Relaxed structures from a DFT study of an adlayer of CH3CH(CH2)CH3 on Al/Sc-terminated Al3Sc(111)

They can include metastable forms and reference structures, such as a clean host or a free molecule. Learned potentials proposed many of the starting structures, and made any amorphous part.

A slab (Al48C20H45Sc16), relaxed in rev-vdW-DF2 with the first 32 atoms held:
129
Lattice="11.5808 0 0 -5.7904 10.0292 0 0 0 27.5" pbc="T T F"
Sc 0 0 6
Al 2.895 0 6
Sc 5.79 0 6
Al 8.686 0 6
Al -1.448 2.507 6
Al 1.448 2.507 6
Al 4.343 2.507 6
Al 7.238 2.507 6
Sc -2.895 5.015 6
Al 0 5.015 6
Sc 2.895 5.015 6
Al 5.79 5.015 6
Al -4.343 7.522 6
Al -1.448 7.522 6
Al 1.448 7.522 6
Al 4.343 7.522 6
Al 1.448 0.836 8.364
Al 4.343 0.836 8.364
Al 7.238 0.836 8.364
Al 10.133 0.836 8.364
Sc 0 3.343 8.364
Al 2.895 3.343 8.364
Sc 5.79 3.343 8.364
Al 8.686 3.343 8.364
Al -1.448 5.85 8.364
Al 1.448 5.85 8.364
Al 4.343 5.85 8.364
Al 7.238 5.85 8.364
Sc -2.895 8.358 8.364
Al 0 8.358 8.364
Sc 2.895 8.358 8.364
Al 5.79 8.358 8.364
Al -0.012 1.637 10.663
Al 5.783 1.622 10.713
Sc 2.871 1.684 10.731
Al -1.463 4.221 10.717
Al -2.93 6.668 10.741
Al 2.871 6.655 10.725
Sc 5.784 6.667 10.71
Al 1.449 9.199 10.73
Sc 8.686 1.667 10.834
Al 7.186 4.109 10.833
Al 1.375 4.155 10.829
Al 4.337 4.167 10.764
Sc -0.015 6.74 10.751
Al -4.351 9.183 10.75
Al -1.535 9.154 10.8
Al 4.286 9.168 10.751
Al -1.2 2.582 12.931
Al 4.482 2.413 13.003
Al 4.301 7.547 12.988
Al -0.084 5.096 13.127
Al 1.592 7.523 13.096
Sc -0.027 9.926 13.077
Al -2.994 10.027 13.141
Sc 5.723 10.02 13.059
Sc 8.645 4.932 13.156
Sc 2.888 4.952 13.15
Al 5.73 5.125 13.185
Al -4.298 7.533 13.15
Al 1.477 2.426 13.348
Al 7.205 2.438 13.355
Al -1.514 7.47 13.378
Al 2.862 10.021 13.465
H 9.061 3.74 14.987
C 1.999 3.368 15.137
C 7.953 3.561 15.052
H 1.981 4.489 15.111
H 3.796 5.081 15.119
C 4.906 5.142 15.089
C -0.773 8.355 15.139
H -0.413 9.419 15.132
C 9.846 0.164 15.213
H 7.487 4.553 15.221
H 5.156 9.964 15.152
H 0.114 7.769 15.445
H 9.839 1.215 15.547
H 3.007 3.078 15.488
H 5.195 4.157 15.483
H 4.973 7.202 15.679
H -0.012 2.875 15.814
H 7.331 6.507 15.861
H -2.828 8.402 15.873
H 3.606 8.249 15.975
H 8.097 1.691 16.05
H 5.67 2.214 16.101
H 1.447 9.684 16.087
H 1.48 0.873 16.21
C 5.183 6.229 16.153
C 7.792 2.704 16.333
C 0.994 3.008 16.261
H -1.826 6.101 16.3
C -1.808 8.291 16.292
C 3.586 9.274 16.371
C 6.611 6.323 16.673
H 4.14 0.379 16.794
H 0.618 5.082 16.833
C 1.413 1.704 16.932
C 6.37 2.568 16.876
C 2.164 9.488 16.894
H 3.168 6.188 17.013
C -1.708 6.942 17.003
H -1.79 3.155 17.096
H 6.917 5.416 17.212
H 5.99 3.513 17.288
C 0.908 4.128 17.302
C 4.212 6.022 17.324
H 5.582 9.105 17.274
C -1.599 9.429 17.295
H 2.407 1.828 17.393
C 8.746 3.169 17.441
H 6.695 7.165 17.379
H 1.83 8.583 17.427
H -0.717 6.843 17.478
H 7.906 0.29 17.612
C 4.556 9.387 17.552
H 0.709 1.42 17.726
H 6.356 1.831 17.694
H 4.283 4.986 17.697
H 8.52 4.195 17.769
H 1.883 4.27 17.794
H -2.469 6.844 17.792
H -0.613 9.345 17.78
H 10.369 0.402 17.905
H 0.168 3.894 18.084
H -2.37 9.409 18.083
H 4.432 6.693 18.166
H 8.671 2.51 18.322
H 4.237 8.762 18.399

A slab (Al48C20H45Sc16), relaxed in rev-vdW-DF2 with the first 32 atoms held:
129
Lattice="11.5808 0 0 -5.7904 10.0292 0 0 0 27.5" pbc="T T F"
Sc 0 0 6
Al 2.895 0 6
Sc 5.79 0 6
Al 8.686 0 6
Al -1.448 2.507 6
Al 1.448 2.507 6
Al 4.343 2.507 6
Al 7.238 2.507 6
Sc -2.895 5.015 6
Al 0 5.015 6
Sc 2.895 5.015 6
Al 5.79 5.015 6
Al -4.343 7.522 6
Al -1.448 7.522 6
Al 1.448 7.522 6
Al 4.343 7.522 6
Al 1.448 0.836 8.364
Al 4.343 0.836 8.364
Al 7.238 0.836 8.364
Al 10.133 0.836 8.364
Sc 0 3.343 8.364
Al 2.895 3.343 8.364
Sc 5.79 3.343 8.364
Al 8.686 3.343 8.364
Al -1.448 5.85 8.364
Al 1.448 5.85 8.364
Al 4.343 5.85 8.364
Al 7.238 5.85 8.364
Sc -2.895 8.358 8.364
Al 0 8.358 8.364
Sc 2.895 8.358 8.364
Al 5.79 8.358 8.364
Sc 8.693 1.691 10.649
Al -0.001 1.666 10.725
Al 5.787 1.668 10.736
Al -1.448 4.169 10.748
Al 4.323 4.159 10.745
Al -2.881 6.652 10.697
Al 2.91 6.664 10.706
Al -4.363 9.187 10.701
Sc 2.909 1.635 10.78
Al 1.407 4.148 10.784
Al 7.168 4.157 10.793
Sc 0.051 6.674 10.818
Sc 5.767 6.676 10.84
Al -1.458 9.16 10.751
Al 1.473 9.177 10.769
Al 4.295 9.166 10.782
Al -4.2 7.63 12.939
Al 1.371 2.473 13.034
Al -1.557 7.471 13.032
Al 8.679 0.101 13.056
Al 7.226 2.448 13.085
Sc 8.6 5.009 13.091
Sc 2.827 5.062 13.09
Sc 0.007 10.021 13.079
Sc 5.75 10.001 13.074
Al -1.445 2.556 13.16
Al 4.404 2.594 13.151
Al 1.529 7.704 13.335
Al -0.049 5.01 13.375
Al 5.724 5.045 13.431
Al 4.3 7.574 13.447
Al 2.887 0.037 13.555
C 0.34 8.395 15.047
H 6.26 9.127 14.995
H -0.468 9.174 15.002
H 2.247 4.866 15.131
C 5.313 8.537 15.095
H 8.051 4.816 15.15
C 1.129 4.994 15.161
C 6.946 5.013 15.177
H -0.279 7.485 15.193
H 5.737 7.587 15.465
C 2.698 0.529 15.583
H 3.181 1.526 15.609
H 1.005 5.981 15.633
H 6.886 6.025 15.616
H 0.623 2.949 15.659
H 6.011 3.109 15.678
H 1.634 0.731 15.784
H 7.515 0.655 15.779
H 3.457 9.372 15.77
H 10.865 1.2 15.89
H -1.48 4.264 15.878
H -3.06 7.765 15.865
C 0.653 3.93 16.176
C 6.381 4.008 16.214
H 2.126 8.206 16.212
C 4.442 9.163 16.213
H 4.431 4.993 16.286
C 1.131 8.65 16.356
H -1.452 9.56 16.525
C 7.079 0.116 16.637
C 10.749 0.481 16.719
H 8.254 2.99 16.676
C -0.747 4.228 16.7
C -2.523 9.704 16.721
H 6.099 0.576 16.848
C -3.153 8.314 16.817
H 2.623 3.471 16.985
C 5.211 4.626 16.973
H 3.856 7.229 17.061
H -4.223 8.383 17.067
H 0.139 0.378 17.229
C 7.457 3.542 17.196
H -0.784 5.198 17.222
C 1.638 3.803 17.34
H 10.037 0.92 17.437
H -1.073 3.453 17.409
H 0.44 6.872 17.439
C 4.268 8.196 17.386
H 7.72 0.293 17.514
H 5.558 5.479 17.579
H -2.67 7.709 17.603
C 0.533 7.957 17.588
H 4.751 3.894 17.655
H 7.916 4.405 17.709
H -0.461 8.349 17.841
H 1.769 4.771 17.854
H 5.241 7.999 17.867
H 3.682 1.376 18.035
H 7.028 2.878 17.964
C 3.168 0.403 18.069
H 1.281 3.07 18.081
H 3.598 8.614 18.154
H 2.117 0.591 18.342
H 1.185 8.115 18.462
H -2.17 9.835 18.879

A slab (Al48C24H54Sc16), relaxed in rev-vdW-DF2 with the first 32 atoms held:
142
Lattice="11.5808 0 0 -5.7904 10.0292 0 0 0 27.5" pbc="T T F"
Sc 0 0 6
Al 2.895 0 6
Sc 5.79 0 6
Al 8.686 0 6
Al -1.448 2.507 6
Al 1.448 2.507 6
Al 4.343 2.507 6
Al 7.238 2.507 6
Sc -2.895 5.015 6
Al 0 5.015 6
Sc 2.895 5.015 6
Al 5.79 5.015 6
Al -4.343 7.522 6
Al -1.448 7.522 6
Al 1.448 7.522 6
Al 4.343 7.522 6
Al 1.448 0.836 8.364
Al 4.343 0.836 8.364
Al 7.238 0.836 8.364
Al 10.133 0.836 8.364
Sc 0 3.343 8.364
Al 2.895 3.343 8.364
Sc 5.79 3.343 8.364
Al 8.686 3.343 8.364
Al -1.448 5.85 8.364
Al 1.448 5.85 8.364
Al 4.343 5.85 8.364
Al 7.238 5.85 8.364
Sc -2.895 8.358 8.364
Al 0 8.358 8.364
Sc 2.895 8.358 8.364
Al 5.79 8.358 8.364
Al 0.011 1.636 10.708
Al 5.797 1.627 10.7
Sc 8.722 1.708 10.686
Al 4.326 4.188 10.699
Al -2.889 6.641 10.7
Sc 0.036 6.723 10.686
Al 2.906 6.651 10.709
Al -4.359 9.203 10.699
Sc 2.881 1.671 10.836
Al -1.424 4.183 10.809
Al 1.419 4.181 10.78
Al 7.182 4.163 10.804
Sc 5.776 6.686 10.836
Al -1.503 9.178 10.804
Al 1.471 9.197 10.809
Al 4.314 9.195 10.78
Al 4.494 2.593 12.944
Al -4.192 7.608 12.943
Al 8.672 0.079 13.048
Al 7.145 2.384 12.973
Al -0.013 5.094 13.048
Al -1.541 7.399 12.973
Al 1.379 2.635 13.203
Sc 8.617 4.938 13.208
Sc 2.884 5.005 13.156
Al 4.274 7.65 13.204
Sc -0.068 9.953 13.207
Sc 5.779 10.019 13.155
Al -1.392 2.572 13.275
Al 1.503 7.586 13.276
Al 5.787 4.942 13.397
Al -2.899 9.957 13.396
H -0.073 1.182 15.109
C 9.32 3.15 15.105
C 2.244 3.332 15.079
H 8.436 3.816 15.13
H 2.823 6.197 15.11
C 0.633 8.166 15.105
C 5.138 8.346 15.078
H -0.25 8.833 15.129
H 3.281 2.993 15.231
H 6.176 8.008 15.229
C 3.796 0.283 15.287
H 4.784 0.806 15.26
H 8.841 2.168 15.289
C 6.693 5.297 15.288
H 7.682 5.819 15.26
H 0.153 7.185 15.29
H 3.128 1.142 15.447
H 1.641 2.459 15.401
H 6.027 6.158 15.448
H 4.537 7.472 15.403
H 6.093 2.546 15.712
H -2.591 7.56 15.711
H 1.153 0.068 15.827
H 7.555 0.594 15.771
H 4.048 5.083 15.828
H -1.129 5.607 15.77
H 1.006 4.902 15.912
H 3.901 9.916 15.912
C 0.154 0.501 15.968
C 3.05 5.516 15.969
H -0.333 3.231 16.081
C 1.986 4.438 16.117
H 2.561 8.247 16.081
C 4.881 9.452 16.117
C -1.372 3.505 16.326
C 1.523 8.521 16.326
H 4.747 3.376 16.522
H -3.938 8.389 16.52
C 5.826 3.178 16.573
C 6.661 4.452 16.595
C -2.86 8.191 16.572
C -2.026 9.466 16.594
C -1.387 4.997 16.652
C 1.508 10.012 16.652
H 0.201 1.17 16.838
H 7.685 4.106 16.771
H 3.096 6.185 16.84
H -1.002 9.122 16.771
H 6.304 0.304 16.996
H -2.38 5.318 16.996
H 9.731 1.647 17.397
H 1.043 6.663 17.397
H 8.009 0.22 17.459
H 6.007 2.597 17.493
H -0.676 5.234 17.459
H -2.679 7.611 17.492
C 9.805 2.725 17.588
C 1.989 3.887 17.55
C 1.118 7.74 17.588
C 4.884 8.902 17.55
H 1.233 3.098 17.682
H 4.128 8.113 17.683
C 3.403 0.303 17.809
H 2.368 0.672 17.751
H 2.968 3.453 17.802
C 6.301 5.318 17.81
H 5.266 5.688 17.752
H 5.863 8.466 17.802
H 4.065 1.179 17.887
H 6.964 6.193 17.887
H 8.823 3.054 17.964
H 0.138 8.071 17.965
H 1.779 4.684 18.284
H 4.676 9.699 18.284
H -1.046 2.884 18.4
H 1.849 7.898 18.399
H 6.395 4.737 18.743
H -2.293 9.752 18.743

A slab (Al48C24H54Sc16), relaxed in rev-vdW-DF2 with the first 32 atoms held:
142
Lattice="11.5808 0 0 -5.7904 10.0292 0 0 0 27.5" pbc="T T F"
Sc 0 0 6
Al 2.895 0 6
Sc 5.79 0 6
Al 8.686 0 6
Al -1.448 2.507 6
Al 1.448 2.507 6
Al 4.343 2.507 6
Al 7.238 2.507 6
Sc -2.895 5.015 6
Al 0 5.015 6
Sc 2.895 5.015 6
Al 5.79 5.015 6
Al -4.343 7.522 6
Al -1.448 7.522 6
Al 1.448 7.522 6
Al 4.343 7.522 6
Al 1.448 0.836 8.364
Al 4.343 0.836 8.364
Al 7.238 0.836 8.364
Al 10.133 0.836 8.364
Sc 0 3.343 8.364
Al 2.895 3.343 8.364
Sc 5.79 3.343 8.364
Al 8.686 3.343 8.364
Al -1.448 5.85 8.364
Al 1.448 5.85 8.364
Al 4.343 5.85 8.364
Al 7.238 5.85 8.364
Sc -2.895 8.358 8.364
Al 0 8.358 8.364
Sc 2.895 8.358 8.364
Al 5.79 8.358 8.364
Al 0.009 1.637 10.707
Al 5.795 1.619 10.699
Sc 8.722 1.704 10.685
Al 4.328 4.182 10.703
Al -2.891 6.646 10.707
Al 2.908 6.649 10.712
Sc 0.035 6.726 10.69
Al -4.362 9.205 10.703
Sc 2.877 1.672 10.831
Al -1.433 4.191 10.799
Al 1.416 4.179 10.779
Al 7.178 4.16 10.806
Sc 5.777 6.682 10.837
Al -1.503 9.179 10.811
Al 1.473 9.193 10.807
Al 4.315 9.187 10.783
Al 4.5 2.565 12.944
Al -4.192 7.622 12.948
Al 8.67 0.063 13.037
Al 7.144 2.372 12.967
Al -0.022 5.096 13.038
Al -1.544 7.41 12.99
Sc 11.564 0.003 13.167
Al -1.402 2.601 13.226
Al 1.368 2.634 13.203
Sc 8.606 4.947 13.21
Sc 2.883 4.989 13.153
Al 4.289 7.628 13.228
Sc -0.049 9.927 13.225
Al 1.517 7.578 13.283
Al 5.777 4.927 13.393
Al -2.901 10.008 13.425
H -0.534 1.238 15.083
C 9.315 3.131 15.08
C 2.23 3.335 15.072
H 8.416 3.774 15.107
H 2.809 6.182 15.127
C 5.152 8.272 15.108
H 3.293 3.07 15.184
H 6.212 7.995 15.245
C 0.664 8.08 15.158
H -0.303 8.604 15.236
H 0.925 0.215 15.322
C 3.771 0.292 15.325
H 8.855 2.139 15.257
C 6.683 5.245 15.288
H 7.672 5.769 15.278
H 0.344 7.028 15.299
H 4.881 0.273 15.411
H 3.569 1.364 15.441
H 1.706 2.416 15.404
H 6.017 6.101 15.461
H 4.597 7.379 15.459
H 7.599 0.54 15.718
H 6.012 2.494 15.685
H -1.196 5.605 15.738
H -2.91 7.663 15.735
C -0.028 0.543 15.788
H 0.967 4.888 15.911
H 4.012 5.075 15.883
C 3.01 5.508 15.997
H 3.828 9.728 15.993
H -0.342 3.251 16.058
C 1.947 4.425 16.119
H 2.582 8.2 16.131
C 4.867 9.39 16.117
C -1.385 3.502 16.304
C 1.545 8.491 16.359
H 4.704 3.355 16.523
C 5.777 3.126 16.555
C 6.643 4.379 16.582
C -1.431 4.994 16.625
C -2.622 9.647 16.589
H -3.693 9.877 16.573
C 1.524 9.994 16.616
H 0.253 1.156 16.654
H 7.66 4.009 16.747
C -2.524 8.129 16.656
H -1.492 7.783 16.792
H 6.309 0.293 16.907
H 3.031 6.178 16.866
H -2.427 5.296 16.981
H 7.995 0.241 17.436
H 9.77 1.633 17.381
H -0.716 5.251 17.422
H 5.95 2.531 17.467
C 1.939 3.861 17.548
H 1.031 6.695 17.524
H -3.111 7.746 17.507
C 9.813 2.713 17.567
C 5.065 8.908 17.559
H 1.229 3.027 17.652
C 1.141 7.779 17.661
H 6.1 8.562 17.715
H 2.936 3.487 17.824
C 6.308 5.238 17.809
H 5.277 5.623 17.763
H 4.396 8.065 17.791
C 3.683 0.248 17.893
H 3.59 1.344 17.873
H 8.823 3.016 17.945
H 6.983 6.103 17.89
H 0.181 8.16 18.039
H 4.738 0.004 18.083
H 1.663 4.636 18.282
H 4.863 9.713 18.285
H -1.042 2.895 18.377
H 1.894 7.952 18.45
H 6.401 4.646 18.736
H -2.69 9.904 18.753

A slab (Al48C24H54Sc16), relaxed in rev-vdW-DF2 with the first 32 atoms held:
142
Lattice="11.5808 0 0 -5.7904 10.0292 0 0 0 27.5" pbc="T T F"
Sc 0 0 6
Al 2.895 0 6
Sc 5.79 0 6
Al 8.686 0 6
Al -1.448 2.507 6
Al 1.448 2.507 6
Al 4.343 2.507 6
Al 7.238 2.507 6
Sc -2.895 5.015 6
Al 0 5.015 6
Sc 2.895 5.015 6
Al 5.79 5.015 6
Al -4.343 7.522 6
Al -1.448 7.522 6
Al 1.448 7.522 6
Al 4.343 7.522 6
Al 1.448 0.836 8.364
Al 4.343 0.836 8.364
Al 7.238 0.836 8.364
Al 10.133 0.836 8.364
Sc 0 3.343 8.364
Al 2.895 3.343 8.364
Sc 5.79 3.343 8.364
Al 8.686 3.343 8.364
Al -1.448 5.85 8.364
Al 1.448 5.85 8.364
Al 4.343 5.85 8.364
Al 7.238 5.85 8.364
Sc -2.895 8.358 8.364
Al 0 8.358 8.364
Sc 2.895 8.358 8.364
Al 5.79 8.358 8.364
Al 0.015 1.661 10.737
Sc 8.735 1.692 10.736
Al -1.44 4.202 10.732
Al 4.346 4.224 10.739
Al 7.237 4.188 10.711
Al -2.882 6.694 10.742
Sc 5.819 6.708 10.705
Al -4.323 9.192 10.727
Al -1.431 9.224 10.728
Al 1.474 9.235 10.749
Al 4.334 9.192 10.727
Sc 2.916 1.72 10.754
Al 5.807 1.724 10.752
Al 1.428 4.183 10.802
Al 2.873 6.698 10.779
Sc 0.005 6.756 10.819
Al -2.919 9.95 12.923
Al 7.23 2.501 12.969
Al -0.153 4.979 12.986
Al 4.275 7.472 12.974
Sc 5.779 0.029 13.104
Sc 8.647 4.92 13.105
Al 5.731 4.983 13.076
Sc 5.796 9.886 13.088
Al 4.465 2.545 13.211
Sc 2.8 4.966 13.209
Al 7.259 7.446 13.214
Al 2.895 9.976 13.169
Al 1.421 2.371 13.274
Al 10.159 2.393 13.438
Al 1.488 7.579 13.389
Al -1.541 7.464 13.689
H 5.493 0.76 15.135
C 4.897 1.707 15.1
C 1.9 3.321 15.078
H 1.394 4.306 15.079
C 6.66 8.255 15.069
H 2.639 5.853 15.226
H 5.953 9.118 15.183
C 9.578 3.182 15.299
H 2.962 3.512 15.299
H 8.824 4.008 15.266
C 1.971 6.746 15.255
H 3.91 1.38 15.449
H -3.962 8.649 15.439
H -1.975 9.236 15.504
H 6.672 5.101 15.624
H 1.015 6.355 15.649
C -1.38 8.314 15.613
H -1.093 3.688 15.657
H -3.497 6.154 15.663
H -0.341 8.663 15.699
H 6.547 2.886 15.838
H 5.187 6.84 15.78
H 10.369 0.535 15.869
H 2.098 0.621 15.87
H 0.251 2.31 15.925
H 4.621 4.504 15.852
H 3.584 8.012 15.947
H 8.133 1.759 16.024
H 1.637 9.502 16.003
C 7.112 5.962 16.145
C 6.187 7.193 16.088
C 5.565 2.551 16.219
C 1.249 2.589 16.279
C 9.065 2.219 16.398
H -1.179 5.663 16.389
C 2.641 7.603 16.354
C 1.923 1.299 16.719
C 4.804 3.79 16.672
C 10.008 1.074 16.76
H -2.889 7.459 16.845
C 1.788 8.769 16.812
C -1.821 7.665 16.944
H 3.841 3.519 17.122
H 2.881 1.497 17.216
H 0.522 4.415 17.242
H 7.316 5.658 17.183
H 0.813 8.415 17.158
H 6.43 0.829 17.278
H -0.713 1.428 17.338
H 3.634 5.911 17.346
C -1.139 6.343 17.254
H 9.486 0.352 17.398
H 1.287 0.764 17.442
H 5.384 4.315 17.447
C 5.777 1.687 17.47
C 1.076 3.503 17.497
H -0.083 6.493 17.522
C 6.063 7.833 17.481
H 5.327 8.652 17.48
H 7.981 3.745 17.553
C 2.954 6.738 17.584
C 8.768 2.992 17.691
H 2.255 9.282 17.663
H 4.814 1.298 17.827
H -4.554 8.254 17.804
H 2.047 3.808 17.915
H -1.903 3.513 18.028
H 2.026 6.302 17.986
H -2.285 9.531 17.989
H -1.622 5.838 18.107
H 5.752 7.092 18.233
C -1.716 8.606 18.154
H 6.214 2.278 18.288
H 0.526 2.984 18.3
H 3.41 7.339 18.384
H -0.679 8.885 18.388
H 8.457 2.31 18.498
H -2.134 8.112 19.048

A slab (Al48C28H63Sc16), relaxed in rev-vdW-DF2 with the first 32 atoms held:
155
Lattice="11.5808 0 0 -5.7904 10.0292 0 0 0 27.5" pbc="T T F"
Sc 0 0 6
Al 2.895 0 6
Sc 5.79 0 6
Al 8.686 0 6
Al -1.448 2.507 6
Al 1.448 2.507 6
Al 4.343 2.507 6
Al 7.238 2.507 6
Sc -2.895 5.015 6
Al 0 5.015 6
Sc 2.895 5.015 6
Al 5.79 5.015 6
Al -4.343 7.522 6
Al -1.448 7.522 6
Al 1.448 7.522 6
Al 4.343 7.522 6
Al 1.448 0.836 8.364
Al 4.343 0.836 8.364
Al 7.238 0.836 8.364
Al 10.133 0.836 8.364
Sc 0 3.343 8.364
Al 2.895 3.343 8.364
Sc 5.79 3.343 8.364
Al 8.686 3.343 8.364
Al -1.448 5.85 8.364
Al 1.448 5.85 8.364
Al 4.343 5.85 8.364
Al 7.238 5.85 8.364
Sc -2.895 8.358 8.364
Al 0 8.358 8.364
Sc 2.895 8.358 8.364
Al 5.79 8.358 8.364
Al 5.775 1.654 10.706
Al -1.494 4.181 10.692
Al 1.401 4.182 10.681
Al 4.334 4.226 10.714
Al -2.908 6.673 10.719
Al 2.922 6.687 10.68
Al 1.457 9.205 10.68
Al -0.014 1.651 10.766
Sc 2.91 1.731 10.789
Sc 8.62 1.658 10.773
Al 7.187 4.193 10.775
Sc 0.018 6.719 10.764
Sc 5.8 6.74 10.83
Al -4.335 9.197 10.826
Al -1.465 9.184 10.754
Al 4.324 9.204 10.836
Al -1.421 2.493 12.939
Al -0.126 4.936 12.955
Sc 2.776 4.955 12.994
Al 1.794 7.63 12.966
Al -2.761 10.022 12.988
Sc 0.079 9.96 13.041
Al 1.368 2.508 13.104
Al 7.11 2.602 13.124
Al 5.562 4.982 13.083
Sc 8.593 5.003 13.153
Sc 0.073 0.02 13.279
Al -1.407 7.515 13.276
Al -4.221 7.655 13.416
Al 8.811 0.071 13.797
Al 4.407 2.398 13.783
Al 4.09 7.189 14.321
C 8.166 3.399 14.902
C 0.944 1.885 15.048
C -0.595 8.441 15.028
H 9.131 2.881 15.051
H 1.546 5.051 15.054
H -0.222 9.495 15.082
H 2.724 3.686 15.161
H 0.067 1.226 15.256
H 7.435 2.698 15.341
H -2.973 5.542 15.259
C 6.648 8.498 15.291
H 5.774 9.201 15.3
H 1.836 1.372 15.43
H -0.205 3.639 15.449
H 6.028 5.124 15.407
H -0.521 5.683 15.363
H 1.261 7.522 15.529
H -1.598 8.558 15.451
C 8.091 0.342 15.746
H 7.087 0.799 15.661
C 1.868 4.173 15.655
H 6.154 7.595 15.691
C 8.148 4.646 15.786
H -3.179 9.641 15.805
C 4.601 2.633 15.867
C 0.714 3.179 15.863
H 4.531 3.728 15.924
H 5.678 2.414 15.974
C 0.271 7.628 16.003
H 2.101 9.318 15.967
H 2.67 6.481 16.082
C 6.754 5.036 16.23
H -2.808 7.125 16.205
C -0.285 6.253 16.276
C 3.601 7.008 16.338
C -3.901 8.991 16.34
H 9.447 1.808 16.616
H 2.25 4.571 16.6
H 3.267 8.019 16.592
H -1.323 10.008 16.669
H 6.778 5.986 16.757
H 2.834 1.857 16.857
H -1.588 4.148 16.862
H 6.373 4.277 16.926
H 0.416 5.681 16.891
H -1.199 6.348 16.856
C 8.824 0.967 16.963
C -3.133 7.84 16.964
H 4.62 9.491 16.988
C 3.893 2.025 17.091
C 8.963 4.442 17.066
H 0.669 0.583 17.163
H 4.459 5.309 17.333
C 0.473 2.973 17.371
C 0.478 8.234 17.401
H 0.809 9.269 17.383
C 4.516 0.706 17.479
H -2.254 8.211 17.5
C -4.479 9.804 17.5
H -0.393 2.325 17.559
C 4.111 6.311 17.623
H 5.567 0.868 17.724
H 7.125 2.199 17.677
H 8.491 3.657 17.657
H -2.613 5.347 17.688
H -3.743 7.309 17.705
H 5.973 7.436 17.67
C 3.94 10.005 17.672
H 1.341 2.535 17.875
H 0.271 3.938 17.861
H 1.234 7.644 17.927
H -0.441 8.18 18.001
H 2.125 0.212 18.093
C 7.887 1.504 18.056
H 3.38 3.844 18.2
H -5.06 9.176 18.181
H 3.331 9.244 18.181
C 3.943 2.92 18.333
H 2.102 5.63 18.314
H 4.048 0.268 18.373
H 10.333 0.479 18.445
C 5.255 7.003 18.361
H 7.37 0.674 18.559
H 4.984 3.183 18.591
C 3.008 6.133 18.685
H 8.469 2.022 18.837
H 5.786 6.295 19.019
H 4.881 7.821 18.995
H 2.706 7.113 19.083
H 3.513 2.394 19.203
H 3.389 5.548 19.538

A slab (Al48C28H63Sc16), relaxed in rev-vdW-DF2 with the first 32 atoms held:
155
Lattice="11.5808 0 0 -5.7904 10.0292 0 0 0 27.5" pbc="T T F"
Sc 0 0 6
Al 2.895 0 6
Sc 5.79 0 6
Al 8.686 0 6
Al -1.448 2.507 6
Al 1.448 2.507 6
Al 4.343 2.507 6
Al 7.238 2.507 6
Sc -2.895 5.015 6
Al 0 5.015 6
Sc 2.895 5.015 6
Al 5.79 5.015 6
Al -4.343 7.522 6
Al -1.448 7.522 6
Al 1.448 7.522 6
Al 4.343 7.522 6
Al 1.448 0.836 8.364
Al 4.343 0.836 8.364
Al 7.238 0.836 8.364
Al 10.133 0.836 8.364
Sc 0 3.343 8.364
Al 2.895 3.343 8.364
Sc 5.79 3.343 8.364
Al 8.686 3.343 8.364
Al -1.448 5.85 8.364
Al 1.448 5.85 8.364
Al 4.343 5.85 8.364
Al 7.238 5.85 8.364
Sc -2.895 8.358 8.364
Al 0 8.358 8.364
Sc 2.895 8.358 8.364
Al 5.79 8.358 8.364
Al 0.01 1.651 10.665
Al -1.458 4.184 10.701
Al 4.299 4.231 10.688
Al 7.219 4.189 10.736
Al -2.93 6.683 10.724
Sc -0.053 6.714 10.698
Al -4.332 9.2 10.707
Al 4.314 9.184 10.713
Sc 2.914 1.728 10.81
Al 5.778 1.682 10.775
Sc 8.69 1.656 10.776
Al 1.403 4.173 10.813
Al 2.871 6.688 10.753
Al -1.446 9.207 10.773
Al 1.421 9.233 10.762
Sc 5.773 6.744 10.868
Al 1.478 7.549 12.902
Al -2.95 9.962 12.925
Al -1.246 2.473 12.958
Al 7.249 2.599 13.023
Al 5.681 4.921 12.958
Al -0.103 5.023 13.008
Sc 5.806 9.969 12.997
Sc 8.656 4.973 13.122
Sc 2.839 5.008 13.2
Sc 5.799 0.009 13.251
Al 1.444 2.477 13.373
Al 4.508 2.521 13.36
Al -1.444 7.466 13.396
Al 4.233 7.482 13.409
Al -4.254 7.631 13.412
Al 2.968 10.003 13.513
H 4.157 0.279 14.934
C 8.13 3.276 14.865
H 9.029 2.678 15.066
H 2.531 6.165 15.06
H 5.96 9.567 15.08
C 4.295 1.357 15.167
H 3.238 1.664 15.196
H 6.043 4.641 15.177
C -0.726 8.166 15.237
C 6.486 8.581 15.203
H 6.93 0.757 15.273
H 7.299 2.667 15.273
C 1.8 3.413 15.272
H 1.243 4.365 15.304
H -2.662 5.271 15.316
C 3.488 6.694 15.312
H -0.185 9.133 15.254
C 7.831 0.126 15.406
H 6.788 6.228 15.357
H -0.493 1.564 15.491
H 2.862 3.655 15.468
H 3.073 7.686 15.548
H 5.669 7.918 15.519
H -0.554 5.347 15.617
H 1.678 9.138 15.606
C 8.157 4.542 15.717
H -1.693 8.45 15.669
C 6.79 5.211 15.752
H -0.709 3.263 15.926
H 1.089 7.221 15.896
H -3.389 9.555 16.009
H -2.969 7.033 16.118
C -0.245 2.322 16.249
H 1.734 1.529 16.307
H 4.365 5.044 16.329
C 0.062 7.334 16.276
H 9.251 1.413 16.385
C 1.253 2.512 16.413
C -4.141 8.846 16.398
H 5.758 3.396 16.526
C -0.502 5.955 16.534
H 4.352 9.105 16.471
H 5.851 0.954 16.578
C 4.868 1.429 16.602
C 3.933 6.001 16.632
C 8.591 0.597 16.677
H 6.438 5.256 16.782
H -1.506 6.045 16.942
C -3.416 7.619 16.924
H 1.947 5.167 16.984
C 5.036 2.841 17.119
H 4.079 3.369 17.084
H 5.733 7.176 17.145
H -0.703 2.024 17.203
C 8.559 4.253 17.178
C 3.633 9.482 17.205
H -2.057 3.749 17.28
H 0.09 5.42 17.285
H 0.389 0.332 17.387
H -1.928 9.675 17.372
C 2.72 5.723 17.508
H 7.496 6.975 17.503
H 2.96 8.66 17.488
H 0.418 9.103 17.513
H 7.789 3.617 17.623
C 4.901 6.668 17.613
H -2.623 7.922 17.619
C 0.13 8.056 17.628
C -4.794 9.492 17.632
C 4.067 0.675 17.661
H 7.114 1.912 17.683
H 8.588 5.176 17.772
H 2.299 6.674 17.849
C 7.814 1.11 17.903
H 3.122 1.179 17.87
C 1.459 2.94 17.882
H 2.493 3.175 18.145
H 0.834 3.804 18.146
H -0.842 8.03 18.138
H 4.182 9.78 18.109
H 5.368 2.849 18.171
H 6.148 8.779 18.162
H 5.309 5.897 18.291
H 4.38 7.389 18.253
H 0.841 7.576 18.314
H -4.014 9.797 18.342
H 7.269 0.308 18.419
H 3.013 5.162 18.409
H 1.133 2.109 18.527
H 4.641 0.648 18.603
H 8.548 1.507 18.626
